Relaxed point defects in F5Ba2AcS (P4/nmm)

Each is one defect in a periodic cell, named by the atoms that it adds and removes. Nearby atoms may have rearranged, and its site needn't be the most stable one. Unless it was free, the lattice is the bulk crystal's, which may come from another functional.

One interstitial He atom (Ac8Ba16F40HeS8), relaxed in r2SCAN with the lattice free:
73
Lattice="8.6059 0 0 0 8.6059 0 -12.9089 -12.9089 19.5944" pbc="T T T"
Ba 1.091 1.06 1.565
Ba 5.394 1.06 1.566
Ba 1.091 5.363 1.566
Ba 5.394 5.363 1.567
F 1.091 -1.091 3.14
F 5.394 -1.093 3.143
F -1.061 1.06 3.14
F 3.242 1.06 3.14
F 1.091 3.211 3.14
F 5.394 3.213 3.143
F -1.063 5.363 3.143
F 3.244 5.363 3.143
Ba -1.061 -1.091 4.718
Ba 3.242 -1.091 4.718
Ba -1.061 3.211 4.718
Ba 3.242 3.211 4.718
F -1.061 -3.243 6.263
F 3.242 -3.243 6.263
F -3.212 -1.091 6.263
F 1.091 -1.092 6.263
F -1.061 1.06 6.263
F 3.242 1.06 6.263
F -3.212 3.211 6.263
F 1.091 3.212 6.263
Ac -3.212 -3.243 7.904
Ac 1.091 -3.243 7.904
Ac -3.212 1.06 7.904
Ac 1.091 1.06 7.904
S -5.364 -5.394 8.678
S -1.061 -5.394 8.678
S -5.364 -1.092 8.678
S -1.061 -1.092 8.678
S -3.212 -3.243 10.887
S 1.091 -3.243 10.887
S -3.212 1.06 10.887
S 1.091 1.06 10.886
Ac -5.364 -5.395 11.662
Ac -1.061 -5.395 11.662
Ac -5.364 -1.091 11.662
Ac -1.061 -1.091 11.662
F -5.366 -7.546 13.301
F -1.059 -7.546 13.301
F -7.515 -5.396 13.301
F -3.212 -5.394 13.303
F -5.364 -3.243 13.303
F -1.061 -3.243 13.303
F -7.515 -1.09 13.301
F -3.212 -1.092 13.303
Ba -7.515 -7.546 14.846
Ba -3.212 -7.546 14.847
Ba -7.515 -3.243 14.847
Ba -3.212 -3.243 14.849
F -7.515 -9.707 16.42
F -3.212 -9.7 16.429
F -9.676 -7.546 16.42
F -5.354 -7.546 16.42
F -7.515 -5.385 16.42
F -3.212 -5.392 16.429
F -9.67 -3.243 16.429
F -5.361 -3.243 16.429
Ba -9.67 -9.701 18.005
Ba -5.36 -9.701 18.005
He -7.515 -7.546 18.002
Ba -9.67 -5.391 18.005
Ba -5.36 -5.391 18.005
F -9.67 -11.849 19.58
F -5.361 -11.849 19.58
F -11.818 -9.7 19.58
F -7.515 -9.707 19.589
F -9.676 -7.546 19.589
F -5.354 -7.546 19.589
F -11.818 -5.392 19.58
F -7.515 -5.385 19.589
